Relaxed structures: F-43m CdSe(110) on P42/mnm MgF2(110)

3 cells of CdSe(110) on 4 of MgF2(110), with [001] along [001]; the film is strained by +0.1% and −0.9% in the plane and +0.5% along its normal. The learned potential PET-MAD placed the film on the substrate, for up to three pairs of terminations. DFT then relaxed up to 6 Å on each side of the interface, with the rest of the substrate held and the rest of the film rigid, and the same atoms of each slab alone.

The strained slab of F-43m CdSe(110) alone (33 Cd and 33 Se atoms), relaxed in r2SCAN+rVV10:
66
Lattice="6.0533 0 0 0 12.9721 0 0 0 35.84" pbc="T T F"
Se 5.254 4.309 6.882
Se 5.254 8.633 6.882
Se 5.254 12.957 6.882
Cd 4.048 2.148 7.616
Cd 4.047 6.472 7.615
Cd 4.048 10.796 7.615
Cd 0.557 4.308 9.12
Cd 0.557 8.632 9.12
Cd 0.557 12.956 9.12
Se 2.077 2.146 9.297
Se 2.077 6.47 9.297
Se 2.077 10.794 9.297
Se 5.137 4.299 11.37
Se 5.137 8.623 11.37
Se 5.137 12.947 11.37
Cd 3.617 2.137 11.457
Cd 3.617 6.461 11.457
Cd 3.617 10.785 11.457
Se 2.065 2.127 13.575
Cd 0.544 4.288 13.575
Se 2.065 6.451 13.575
Cd 0.544 8.613 13.575
Se 2.065 10.775 13.575
Cd 0.544 12.937 13.575
Cd 3.571 2.127 15.748
Se 5.092 4.288 15.747
Cd 3.571 6.451 15.748
Se 5.092 8.613 15.747
Cd 3.571 10.775 15.748
Se 5.092 12.937 15.747
Se 2.065 2.127 17.919
Cd 0.544 4.288 17.92
Se 2.065 6.451 17.919
Cd 0.544 8.613 17.92
Se 2.065 10.775 17.919
Cd 0.544 12.937 17.92
Cd 3.571 2.127 20.092
Se 5.092 4.288 20.091
Cd 3.571 6.451 20.092
Se 5.092 8.613 20.091
Cd 3.571 10.775 20.092
Se 5.092 12.937 20.091
Se 2.065 2.127 22.264
Cd 0.544 4.288 22.264
Se 2.065 6.451 22.264
Cd 0.544 8.613 22.264
Se 2.065 10.775 22.264
Cd 0.544 12.937 22.264
Cd 3.613 2.136 24.383
Cd 3.613 6.46 24.383
Cd 3.613 10.784 24.383
Se 5.136 4.299 24.468
Se 5.136 8.623 24.468
Se 5.136 12.947 24.468
Se 2.073 2.146 26.543
Se 2.073 6.47 26.543
Se 2.073 10.794 26.543
Cd 0.554 4.308 26.719
Cd 0.554 8.632 26.719
Cd 0.554 12.956 26.719
Cd 4.049 2.147 28.224
Cd 4.049 6.472 28.224
Cd 4.049 10.796 28.224
Se 5.259 4.309 28.958
Se 5.259 8.633 28.958
Se 5.259 12.957 28.958
